Relaxed structures from a DFT study of Co substituting for Si at the coincidence interface of Si-terminated CoSi2(111) with Ru(0001)

They can include metastable forms and reference structures, such as a clean host or a free molecule. Learned potentials proposed many of the starting structures, and made any amorphous part.

A periodic cell (Co36Ru52Si69), relaxed in r2SCAN with the first 34 atoms held:
157
Lattice="9.3964 3.255 0 -7.5171 6.51 0 5.6379 -1.085 23.7908" pbc="T T T"
Ru 3.912 2.855 18.976
Ru 2.38 4.944 18.976
Ru 4.955 5.226 18.976
Ru 8.289 0.727 19.127
Ru 1.214 2.445 19.085
Ru 6.659 3.095 19.085
Ru 12.126 3.571 19.127
Ru 7.745 5.472 19.127
Ru 3.374 7.486 19.085
Ru 5.478 0.576 19.239
Ru -0.377 4.727 19.239
Ru 6.146 7.722 19.239
Ru 9.387 3.257 19.702
Si 7.393 1.989 21.032
Si 11.482 2.164 21.032
Si -1.889 5.427 21.043
Si 9.285 5.617 21.032
Si 3.792 1.95 21.06
Si 1.656 5.5 21.06
Si 5.798 5.575 21.06
Co 3.749 4.342 21.362
Co 9.461 1.158 21.522
Co 7.531 4.242 21.522
Co 11.167 4.371 21.522
Co 5.596 1.034 21.928
Co -0.04 4.396 21.928
Co 5.69 7.596 21.928
Si 1.897 3.27 22.482
Si 5.603 3.274 22.482
Si 9.387 3.257 22.494
Si 3.747 6.482 22.482
Si 7.528 0.05 22.628
Si 13.093 3.25 22.628
Si 7.539 6.47 22.628
Si -1.889 5.428 0.129
Si 3.772 2.185 0.175
Si 1.868 5.402 0.176
Si 5.606 5.441 0.176
Si -0.014 2.175 0.368
Si -5.644 5.43 0.368
Si -0.01 8.679 0.367
Co -3.723 4.332 0.982
Co 3.747 4.341 0.968
Co -0.026 4.386 0.982
Co -1.921 7.562 0.982
Co 1.912 1.116 1.078
Co 7.46 4.365 1.078
Co 1.872 7.546 1.077
Si 5.594 3.234 1.799
Si -1.877 3.278 1.829
Si 1.863 3.296 1.798
Si 9.385 3.256 1.798
Si -3.756 6.488 1.828
Si -0.037 6.511 1.83
Si 3.783 6.495 1.798
Si -3.764 4.343 3.321
Si -0.011 4.346 3.321
Si 3.75 4.342 3.304
Si -1.89 7.595 3.32
Si 1.884 1.09 3.361
Si 7.501 4.355 3.361
Si 1.865 7.585 3.36
Co -1.895 3.269 4.133
Co 1.876 3.262 4.096
Co 5.621 3.26 4.096
Co 9.387 3.257 4.065
Co -3.755 6.512 4.132
Co -0.016 6.501 4.133
Co 3.751 6.504 4.096
Si -0.008 2.185 4.852
Si 3.755 2.179 4.902
Si 7.494 2.166 4.853
Si -1.889 5.426 4.913
Si 1.873 5.417 4.902
Si 5.619 5.428 4.902
Si 3.759 8.672 4.853
Si 9.388 3.257 6.271
Si 1.889 3.25 6.392
Si -1.908 3.276 6.423
Si 5.628 3.277 6.393
Si -3.74 6.522 6.422
Si -0.013 6.486 6.422
Si 3.736 6.502 6.392
Co -0.014 2.169 7.162
Co 3.803 2.213 7.244
Co 7.514 2.169 7.161
Co -1.887 5.428 7.248
Co 1.881 5.361 7.244
Co 5.569 5.452 7.245
Co 3.751 8.689 7.161
Si 1.941 1.131 7.825
Si 7.436 4.38 7.824
Si 1.874 7.514 7.825
Si 5.617 1.076 8.036
Si -0.012 4.357 8.036
Si 5.644 7.592 8.036
Si 3.751 4.342 8.111
Co 9.389 3.257 8.526
Si 7.424 2.085 9.428
Si -0.042 2.287 9.429
Si 3.866 8.654 9.428
Si 3.708 2.175 9.545
Si -1.889 5.427 9.518
Si 5.65 5.39 9.545
Si 1.893 5.464 9.544
Co 1.727 1.041 10.059
Co 7.623 4.238 10.06
Co 1.902 7.749 10.059
Co 5.519 1.007 10.495
Co -0.023 4.477 10.496
Co 5.753 7.54 10.496
Co 3.75 4.344 10.621
Si 3.492 0.02 10.99
Si 1.69 3.074 10.957
Si 5.877 3.192 10.956
Si 7.621 6.277 10.993
Si 0.138 6.726 10.992
Si 3.679 6.762 10.957
Ru -1.89 5.427 12.319
Ru 1.307 0.93 12.76
Ru 7.922 3.935 12.759
Ru 2.014 8.16 12.758
Ru 4.128 1.205 12.92
Ru 6.73 1.462 12.86
Ru -0.236 3.2 12.861
Ru 0.843 5.578 12.92
Ru 6.274 6.24 12.921
Ru 4.751 8.364 12.86
Ru 2.552 3.451 13.019
Ru 5.119 3.752 13.019
Ru 3.575 5.822 13.019
Ru 2.733 0.249 14.912
Ru 1.125 2.434 14.938
Ru 6.712 3.021 14.937
Ru 9.387 3.255 14.853
Ru 7.801 5.507 14.913
Ru 0.713 7.266 14.912
Ru 3.411 7.568 14.937
Ru 5.511 0.45 14.955
Ru 3.924 2.702 15.033
Ru -0.5 4.762 14.958
Ru 2.245 5.008 15.034
Ru 5.079 5.312 15.034
Ru 6.238 7.813 14.955
Ru 9.506 1.722 17.041
Ru 2.413 3.371 16.968
Ru 5.257 3.671 16.968
Ru 7.995 3.92 17.039
Ru 10.655 4.128 17.042
Ru 3.575 5.986 16.969
Ru 4.077 1.117 17.055
Ru 6.796 1.425 17.07
Ru -0.304 3.162 17.07
Ru -1.89 5.428 17.127
Ru 0.792 5.672 17.055
Ru 6.376 6.239 17.054
Ru 4.751 8.442 17.07

A periodic cell (Co36Ru52Si69), relaxed in r2SCAN with the first 34 atoms held:
157
Lattice="9.3964 3.255 0 -7.5171 6.51 0 5.6379 -1.085 23.7908" pbc="T T T"
Ru 3.912 2.855 18.976
Ru 2.38 4.944 18.976
Ru 4.955 5.226 18.976
Ru 8.289 0.727 19.127
Ru 1.214 2.445 19.085
Ru 6.659 3.095 19.085
Ru 12.126 3.571 19.127
Ru 7.745 5.472 19.127
Ru 3.374 7.486 19.085
Ru 5.478 0.576 19.239
Ru -0.377 4.727 19.239
Ru 6.146 7.722 19.239
Ru 9.387 3.257 19.702
Si 7.393 1.989 21.032
Si 11.482 2.164 21.032
Si -1.889 5.427 21.043
Si 9.285 5.617 21.032
Si 3.792 1.95 21.06
Si 1.656 5.5 21.06
Si 5.798 5.575 21.06
Co 3.749 4.342 21.362
Co 9.461 1.158 21.522
Co 7.531 4.242 21.522
Co 11.167 4.371 21.522
Co 5.596 1.034 21.928
Co -0.04 4.396 21.928
Co 5.69 7.596 21.928
Si 1.897 3.27 22.482
Si 5.603 3.274 22.482
Si 9.387 3.257 22.494
Si 3.747 6.482 22.482
Si 7.528 0.05 22.628
Si 13.093 3.25 22.628
Si 7.539 6.47 22.628
Si -1.89 5.422 0.128
Si 3.769 2.179 0.174
Si 1.865 5.397 0.176
Si 5.603 5.434 0.176
Si -0.015 2.169 0.37
Si -5.644 5.422 0.37
Si -0.01 8.675 0.368
Co -3.722 4.321 0.984
Co 3.741 4.332 0.969
Co -0.028 4.38 0.985
Co -1.921 7.556 0.979
Co 1.91 1.107 1.079
Co 7.459 4.36 1.08
Co 1.87 7.541 1.079
Si 5.592 3.226 1.79
Si -1.876 3.271 1.845
Si 1.857 3.286 1.807
Si 9.383 3.25 1.811
Si -3.756 6.478 1.822
Si -0.039 6.505 1.829
Si 3.781 6.485 1.79
Si -3.759 4.324 3.323
Si -0.015 4.333 3.325
Si 3.735 4.326 3.305
Si -1.893 7.584 3.318
Si 1.88 1.075 3.363
Si 7.5 4.349 3.366
Si 1.858 7.586 3.363
Co 1.855 3.237 4.11
Co 5.617 3.252 4.083
Co 9.382 3.263 4.086
Co -3.755 6.495 4.124
Co -0.019 6.491 4.13
Co 3.742 6.492 4.082
Co -1.884 3.254 4.159
Si 7.485 2.154 4.846
Si 3.758 8.658 4.84
Si -0.016 2.173 4.927
Si 3.751 2.164 4.882
Si -1.889 5.415 4.917
Si 1.864 5.399 4.888
Si 5.615 5.418 4.887
Si 9.381 3.208 6.289
Si 1.865 3.214 6.404
Si 5.634 3.272 6.376
Si -0.017 6.441 6.429
Si -3.747 6.504 6.411
Si 3.718 6.477 6.37
Si -1.887 3.26 6.455
Co 7.503 2.138 7.15
Co 3.745 8.653 7.146
Co 3.812 2.2 7.204
Co 1.877 5.321 7.222
Co 5.552 5.446 7.216
Co -0.014 2.125 7.258
Co -1.897 5.42 7.253
Si 1.939 1.107 7.797
Si 7.432 4.367 7.81
Si 1.863 7.467 7.812
Si 5.601 1.067 8.025
Si 5.644 7.584 8.018
Si -0.024 4.312 8.095
Si 3.754 4.325 8.089
Co 9.378 3.152 8.575
Si 7.413 2.053 9.4
Si 3.855 8.622 9.398
Si 3.696 2.204 9.512
Si -1.889 5.448 9.527
Si 1.887 5.378 9.525
Si 5.642 5.433 9.521
Co 1.681 1.093 9.965
Co 7.638 4.293 9.984
Co 1.892 7.629 10.026
Co 5.513 1.069 10.494
Co -0.039 4.491 10.496
Co 5.707 7.618 10.488
Co 3.78 4.337 10.631
Si 1.657 3.086 10.926
Si 5.939 3.272 10.944
Si 7.609 6.324 10.931
Si 3.686 6.713 10.932
Si 3.417 0.11 10.98
Si 9.382 3.242 11.012
Si 0.099 6.694 10.978
Ru -1.898 5.437 12.302
Ru 1.372 0.983 12.72
Ru 7.862 3.979 12.738
Ru -0.257 3.217 12.835
Ru 2.024 8.091 12.756
Ru 4.133 1.212 12.923
Ru 6.724 1.452 12.87
Ru 0.848 5.594 12.92
Ru 6.289 6.263 12.906
Ru 4.768 8.379 12.865
Ru 2.553 3.466 13.001
Ru 5.122 3.746 13.012
Ru 3.589 5.835 13.022
Ru 2.745 0.25 14.917
Ru 1.119 2.458 14.929
Ru 6.707 3.015 14.939
Ru 9.39 3.262 14.855
Ru -0.493 4.757 14.948
Ru 7.804 5.53 14.914
Ru 0.705 7.266 14.921
Ru 3.434 7.574 14.942
Ru 5.519 0.458 14.962
Ru 3.918 2.708 15.028
Ru 2.248 5.011 15.03
Ru 5.092 5.311 15.025
Ru 6.233 7.817 14.957
Ru 9.508 1.725 17.039
Ru 2.412 3.375 16.965
Ru 5.255 3.674 16.965
Ru 7.993 3.926 17.033
Ru 10.659 4.137 17.032
Ru 3.58 5.985 16.965
Ru 4.075 1.121 17.054
Ru 6.796 1.428 17.078
Ru -0.301 3.165 17.078
Ru -1.888 5.428 17.125
Ru 0.794 5.675 17.053
Ru 6.379 6.24 17.054
Ru 4.753 8.445 17.081

A periodic cell (Co35Ru52Si70), relaxed in r2SCAN with the first 34 atoms held:
157
Lattice="9.3964 3.255 0 -7.5171 6.51 0 5.6379 -1.085 23.7908" pbc="T T T"
Ru 3.912 2.855 18.976
Ru 2.38 4.944 18.976
Ru 4.955 5.226 18.976
Ru 8.289 0.727 19.127
Ru 1.214 2.445 19.085
Ru 6.659 3.095 19.085
Ru 12.126 3.571 19.127
Ru 7.745 5.472 19.127
Ru 3.374 7.486 19.085
Ru 5.478 0.576 19.239
Ru -0.377 4.727 19.239
Ru 6.146 7.722 19.239
Ru 9.387 3.257 19.702
Si 7.393 1.989 21.032
Si 11.482 2.164 21.032
Si -1.889 5.427 21.043
Si 9.285 5.617 21.032
Si 3.792 1.95 21.06
Si 1.656 5.5 21.06
Si 5.798 5.575 21.06
Co 3.749 4.342 21.362
Co 9.461 1.158 21.522
Co 7.531 4.242 21.522
Co 11.167 4.371 21.522
Co 5.596 1.034 21.928
Co -0.04 4.396 21.928
Co 5.69 7.596 21.928
Si 1.897 3.27 22.482
Si 5.603 3.274 22.482
Si 9.387 3.257 22.494
Si 3.747 6.482 22.482
Si 7.528 0.05 22.628
Si 13.093 3.25 22.628
Si 7.539 6.47 22.628
Si -1.889 5.428 0.129
Si 3.77 2.186 0.174
Si 1.87 5.404 0.175
Si 5.607 5.44 0.174
Si -0.012 2.174 0.366
Si -5.647 5.431 0.367
Si -0.008 8.682 0.366
Co -3.724 4.33 0.978
Co 3.749 4.341 0.965
Co -0.024 4.388 0.979
Co -1.921 7.564 0.978
Co 1.911 1.113 1.08
Co 7.464 4.365 1.08
Co 1.871 7.549 1.08
Si 5.596 3.233 1.791
Si -1.875 3.281 1.823
Si 1.864 3.295 1.791
Si 9.386 3.256 1.82
Si -3.755 6.485 1.822
Si -0.039 6.512 1.823
Si 3.784 6.495 1.79
Si -3.765 4.342 3.315
Si -0.01 4.348 3.315
Si 3.75 4.343 3.295
Si -1.892 7.597 3.315
Si 1.879 1.09 3.366
Si 7.503 4.353 3.366
Si 1.865 7.591 3.366
Co -1.892 3.272 4.121
Co 1.879 3.267 4.084
Co 5.615 3.262 4.086
Co 9.386 3.258 4.102
Co -3.757 6.509 4.119
Co -0.02 6.504 4.12
Co 3.751 6.499 4.084
Si -0.006 2.18 4.839
Si 7.497 2.171 4.838
Si 3.752 8.672 4.838
Si 3.751 2.174 4.889
Si -1.891 5.427 4.909
Si 1.869 5.423 4.889
Si 5.624 5.428 4.889
Si -1.925 3.276 6.414
Si 1.897 3.259 6.382
Si 5.614 3.286 6.383
Si 9.387 3.259 6.385
Si -3.737 6.538 6.414
Si -0.005 6.475 6.414
Si 3.734 6.49 6.381
Co 7.465 2.147 7.124
Co -0.013 2.221 7.125
Co 3.792 8.661 7.124
Co 3.78 2.207 7.226
Co -1.89 5.429 7.239
Co 1.883 5.384 7.225
Co 5.583 5.44 7.226
Si 1.867 1.09 7.84
Si 7.505 4.339 7.838
Si 1.871 7.597 7.838
Si 5.606 1.075 8.03
Si -0.011 4.367 8.029
Si 5.648 7.585 8.03
Si 3.748 4.342 8.076
Si 7.486 2.125 9.368
Si -0.043 2.216 9.368
Si 3.8 8.69 9.367
Si 3.749 2.204 9.514
Si -1.89 5.429 9.501
Si 1.893 5.413 9.512
Si 5.6 5.416 9.513
Co 1.805 1.09 10.069
Co 7.535 4.289 10.068
Co 1.901 7.652 10.067
Co 5.553 1.016 10.471
Co -0.035 4.444 10.472
Co 5.725 7.569 10.471
Co 3.747 4.344 10.631
Si 1.697 3.111 10.936
Si 5.838 3.184 10.936
Si 3.704 6.734 10.936
Si 3.532 0.009 10.963
Si 9.384 3.257 10.952
Si 7.608 6.324 10.963
Si 0.104 6.696 10.964
Ru -1.892 5.43 12.295
Ru 1.347 0.961 12.758
Ru 7.874 3.958 12.756
Ru 2.017 8.109 12.756
Ru 4.122 1.199 12.909
Ru 6.724 1.446 12.868
Ru -0.25 3.213 12.869
Ru 0.837 5.586 12.911
Ru 6.282 6.24 12.911
Ru 4.766 8.367 12.868
Ru 2.542 3.457 13.02
Ru 5.116 3.742 13.02
Ru 3.583 5.828 13.02
Ru 2.743 0.243 14.916
Ru 1.119 2.448 14.941
Ru 6.703 3.01 14.94
Ru 9.385 3.256 14.871
Ru 7.799 5.519 14.917
Ru 0.703 7.26 14.916
Ru 3.424 7.567 14.94
Ru 5.506 0.454 14.955
Ru 3.921 2.7 15.028
Ru -0.496 4.763 14.958
Ru 2.242 5.012 15.03
Ru 5.082 5.311 15.03
Ru 6.235 7.809 14.955
Ru 9.506 1.72 17.04
Ru 2.414 3.374 16.966
Ru 5.254 3.672 16.966
Ru 7.992 3.921 17.038
Ru 10.656 4.13 17.041
Ru 3.575 5.984 16.967
Ru 4.072 1.117 17.056
Ru 6.793 1.423 17.079
Ru -0.304 3.165 17.079
Ru -1.89 5.428 17.125
Ru 0.793 5.674 17.055
Ru 6.377 6.236 17.055
Ru 4.753 8.441 17.079

A slab (Co36Ru52Si69), relaxed in r2SCAN with the first 34 atoms held:
157
Lattice="9.3964 3.255 0 -7.5171 6.51 0 0 0 34.78" pbc="T T F"
Ru 3.912 2.855 12.574
Ru 2.38 4.944 12.574
Ru 4.955 5.226 12.574
Ru -1.651 2.217 12.725
Ru 1.214 2.445 12.683
Ru 6.659 3.095 12.683
Ru -4.788 6.826 12.725
Ru 0.772 7.237 12.725
Ru 3.374 7.486 12.683
Ru -3.25 4.467 12.837
Ru -0.377 4.727 12.837
Ru -2.039 7.086 12.837
Ru 9.387 3.257 13.3
Si -0.111 2.362 14.631
Si -5.432 5.419 14.631
Si -1.889 5.427 14.641
Si -0.124 8.499 14.631
Si 3.792 1.951 14.658
Si 1.656 5.5 14.658
Si 5.798 5.575 14.658
Co 3.749 4.342 14.96
Co 1.771 1.116 15.12
Co 7.531 4.242 15.12
Co 1.944 7.668 15.12
Co -3.706 4.341 15.526
Co -0.04 4.396 15.526
Co -1.921 7.544 15.526
Si 1.897 3.27 16.08
Si 5.603 3.274 16.08
Si 9.387 3.257 16.092
Si 3.747 6.482 16.08
Si -1.857 3.215 16.226
Si -3.821 6.505 16.226
Si 0.011 6.56 16.226
Ru 1.298 0.908 6.505
Ru -3.038 2.942 6.517
Ru -0.306 3.17 6.52
Ru 2.449 3.412 6.504
Ru 5.206 3.676 6.503
Ru 7.95 3.931 6.504
Ru -4.63 5.183 6.52
Ru -1.886 5.424 6.523
Ru 0.841 5.671 6.517
Ru 3.6 5.933 6.504
Ru -3.462 7.665 6.517
Ru -0.722 7.922 6.518
Ru 2.006 8.181 6.505
Ru -1.592 2.255 8.539
Ru 1.123 2.482 8.517
Ru 3.912 2.736 8.513
Ru 6.674 2.993 8.517
Ru 9.387 3.256 8.533
Ru 2.28 5.003 8.514
Ru 5.059 5.282 8.514
Ru -4.779 6.754 8.539
Ru 0.709 7.266 8.539
Ru 3.455 7.546 8.518
Ru -3.184 4.534 8.562
Ru -0.466 4.75 8.562
Ru -2.012 6.995 8.561
Ru 2.43 3.394 10.542
Ru 5.231 3.674 10.542
Ru 3.588 5.96 10.542
Ru -3.04 2.961 10.634
Ru 0.824 5.664 10.634
Ru -3.448 7.659 10.634
Ru 1.266 0.893 10.66
Ru -0.296 3.167 10.681
Ru 7.978 3.916 10.661
Ru -4.642 5.178 10.681
Ru -1.888 5.428 10.723
Ru -0.728 7.937 10.682
Ru 2.003 8.217 10.66
Si 3.748 4.343 17.513
Si 1.848 1.095 17.563
Si 7.512 4.319 17.562
Si 1.89 7.61 17.564
Si -3.769 4.334 17.753
Si -0.011 4.348 17.753
Si -1.891 7.597 17.753
Co 1.91 3.245 18.362
Co 5.62 3.306 18.363
Co 9.387 3.255 18.362
Co 3.713 6.476 18.37
Co -1.885 3.21 18.474
Co -3.81 6.525 18.469
Co 0.027 6.54 18.476
Si 0.025 2.156 19.186
Si 3.766 2.194 19.174
Si -5.678 5.398 19.189
Si -1.891 5.425 19.219
Si 1.877 5.398 19.21
Si 5.601 5.43 19.209
Si -0.016 8.72 19.188
Si 1.877 3.251 20.694
Si 5.633 3.263 20.694
Si 3.741 6.505 20.705
Si 1.868 9.76 20.695
Si -1.887 3.249 20.764
Si -3.772 6.5 20.752
Si -0.002 6.507 20.762
Co 3.756 2.171 21.449
Co 0.007 2.159 21.487
Co -5.66 5.415 21.493
Co -1.889 5.426 21.513
Co 1.875 5.41 21.511
Co 5.615 5.421 21.505
Co -0.011 8.687 21.492
Si 1.874 1.074 22.249
Si 7.511 4.344 22.248
Si -3.776 4.332 22.255
Si -0.01 4.331 22.256
Si 3.749 4.335 22.259
Si -1.884 7.597 22.255
Si 1.863 7.588 22.257
Si 3.754 2.163 23.685
Si 0.015 2.173 23.787
Si -5.661 5.42 23.792
Si -1.905 5.428 23.801
Si 1.883 5.423 23.802
Si 5.629 5.398 23.798
Si -0.004 8.664 23.793
Co 1.929 1.102 24.578
Co -3.79 4.293 24.56
Co 3.749 4.27 24.586
Co 7.558 4.339 24.555
Co -0.032 4.367 24.562
Co -1.934 7.622 24.583
Co 1.868 7.586 24.577
Si -1.888 3.248 25.32
Si 1.793 3.29 25.273
Si 5.714 3.293 25.269
Si -3.764 6.41 25.272
Si -7.497 6.509 25.344
Si 3.741 6.475 25.348
Si -0.027 6.521 25.354
Co 3.75 2.16 26.103
Si 1.815 1.038 26.885
Si 0.014 4.324 26.871
Si 7.494 4.316 26.868
Si -3.772 4.353 26.87
Si 3.747 4.399 26.892
Si -1.826 7.555 26.889
Si 1.871 7.585 26.874
Co 1.913 3.216 27.541
Co 5.588 3.226 27.535
Co -3.761 6.549 27.539
Co -1.887 3.245 27.601
Co -0.003 6.498 27.676
Co 3.749 6.506 27.668
Co 1.868 9.753 27.665
Si -0.036 2.187 28.228
Si -1.895 5.379 28.232
Si 5.665 5.428 28.226
Si -5.63 5.401 28.264
Si 1.848 5.408 28.269
Si -0.002 8.695 28.267

A slab (Co36Ru52Si69), relaxed in r2SCAN with the first 34 atoms held:
157
Lattice="9.3964 3.255 0 -7.5171 6.51 0 0 0 34.78" pbc="T T F"
Ru 3.912 2.855 12.574
Ru 2.38 4.944 12.574
Ru 4.955 5.226 12.574
Ru -1.651 2.217 12.725
Ru 1.214 2.445 12.683
Ru 6.659 3.095 12.683
Ru -4.788 6.826 12.725
Ru 0.772 7.237 12.725
Ru 3.374 7.486 12.683
Ru -3.25 4.467 12.837
Ru -0.377 4.727 12.837
Ru -2.039 7.086 12.837
Ru 9.387 3.257 13.3
Si -0.111 2.362 14.631
Si -5.432 5.419 14.631
Si -1.889 5.427 14.641
Si -0.124 8.499 14.631
Si 3.792 1.951 14.658
Si 1.656 5.5 14.658
Si 5.798 5.575 14.658
Co 3.749 4.342 14.96
Co 1.771 1.116 15.12
Co 7.531 4.242 15.12
Co 1.944 7.668 15.12
Co -3.706 4.341 15.526
Co -0.04 4.396 15.526
Co -1.921 7.544 15.526
Si 1.897 3.27 16.08
Si 5.603 3.274 16.08
Si 9.387 3.257 16.092
Si 3.747 6.482 16.08
Si -1.857 3.215 16.226
Si -3.821 6.505 16.226
Si 0.011 6.56 16.226
Ru 1.298 0.908 6.505
Ru -3.039 2.942 6.517
Ru -0.306 3.17 6.52
Ru 2.449 3.412 6.504
Ru 5.206 3.676 6.503
Ru 7.95 3.931 6.504
Ru -4.631 5.182 6.52
Ru -1.886 5.424 6.523
Ru 0.84 5.671 6.517
Ru 3.6 5.933 6.504
Ru -3.463 7.665 6.517
Ru -0.722 7.922 6.518
Ru 2.006 8.181 6.504
Ru -1.592 2.255 8.539
Ru 1.123 2.482 8.517
Ru 3.912 2.736 8.514
Ru 6.673 2.993 8.517
Ru 9.387 3.256 8.533
Ru 2.28 5.003 8.514
Ru 5.059 5.282 8.514
Ru -4.779 6.754 8.539
Ru 0.709 7.266 8.539
Ru 3.455 7.546 8.518
Ru -3.184 4.534 8.562
Ru -0.466 4.749 8.562
Ru -2.012 6.995 8.561
Ru 2.429 3.394 10.542
Ru 5.231 3.674 10.543
Ru 3.588 5.96 10.542
Ru -3.04 2.961 10.634
Ru 0.824 5.664 10.634
Ru -3.448 7.659 10.634
Ru 1.266 0.893 10.66
Ru -0.296 3.168 10.681
Ru 7.978 3.916 10.661
Ru -4.642 5.178 10.681
Ru -1.888 5.429 10.722
Ru -0.728 7.937 10.682
Ru 2.004 8.217 10.661
Si 3.751 4.34 17.512
Si 1.848 1.095 17.57
Si 7.508 4.318 17.56
Si 1.891 7.61 17.556
Si -0.006 4.337 17.748
Si -1.897 7.597 17.749
Si -3.77 4.333 17.75
Co 1.918 3.247 18.375
Co 5.617 3.298 18.379
Co 9.38 3.252 18.366
Co 0.026 6.534 18.445
Co 3.71 6.476 18.377
Co -1.882 3.208 18.48
Co -3.806 6.524 18.479
Si 0.03 2.15 19.187
Si 3.761 2.188 19.212
Si -5.678 5.404 19.186
Si -1.894 5.418 19.22
Si 1.882 5.397 19.211
Si 5.6 5.429 19.19
Si -0.018 8.718 19.189
Si 1.875 3.257 20.706
Si 5.639 3.261 20.706
Si -0.009 6.51 20.652
Si 3.735 6.495 20.704
Si 1.864 9.752 20.695
Si -1.891 3.259 20.758
Si -3.759 6.51 20.761
Co -0.003 2.137 21.486
Co 3.741 2.193 21.511
Co -5.634 5.422 21.487
Co -1.843 5.444 21.543
Co 1.826 5.441 21.538
Co 5.62 5.426 21.48
Co -0.015 8.633 21.522
Si 1.875 1.078 22.242
Si -0.005 4.245 22.234
Si -3.763 4.342 22.245
Si 7.505 4.329 22.235
Si 3.74 4.351 22.243
Si -1.957 7.636 22.238
Si 1.938 7.634 22.228
Co -0.003 6.507 22.978
Si 3.813 2.118 23.831
Si 0.007 2.234 23.816
Si -5.716 5.393 23.814
Si -1.967 5.381 23.846
Si 1.944 5.374 23.847
Si 5.628 5.421 23.78
Si -0.003 8.767 23.834
Co 1.875 1.078 24.542
Co -3.829 4.321 24.547
Co 3.794 4.291 24.548
Co 7.527 4.397 24.54
Co -0.008 4.47 24.566
Co -1.763 7.522 24.571
Co 1.754 7.525 24.563
Si -0.006 0.009 25.309
Si 1.884 3.239 25.313
Si -1.902 3.274 25.325
Si 5.662 3.25 25.323
Si -3.775 6.499 25.32
Si 3.736 6.481 25.325
Si -0.008 4.243 26.821
Si -3.783 4.321 26.845
Si 3.77 4.326 26.848
Si 7.507 4.354 26.84
Si -1.965 7.63 26.824
Si 1.945 7.635 26.818
Si 1.873 1.077 26.854
Co -0.009 6.501 26.887
Co 5.633 3.239 27.618
Co -1.88 3.253 27.622
Co 1.867 3.252 27.605
Co -3.76 6.507 27.615
Co 3.737 6.508 27.62
Co 1.87 9.754 27.601
Si 1.797 5.459 28.046
Si -0.007 8.596 28.047
Si -1.821 5.458 28.054
Si 0 2.16 28.273
Si 3.74 2.163 28.278
Si -5.649 5.431 28.273
Si 5.625 5.423 28.274
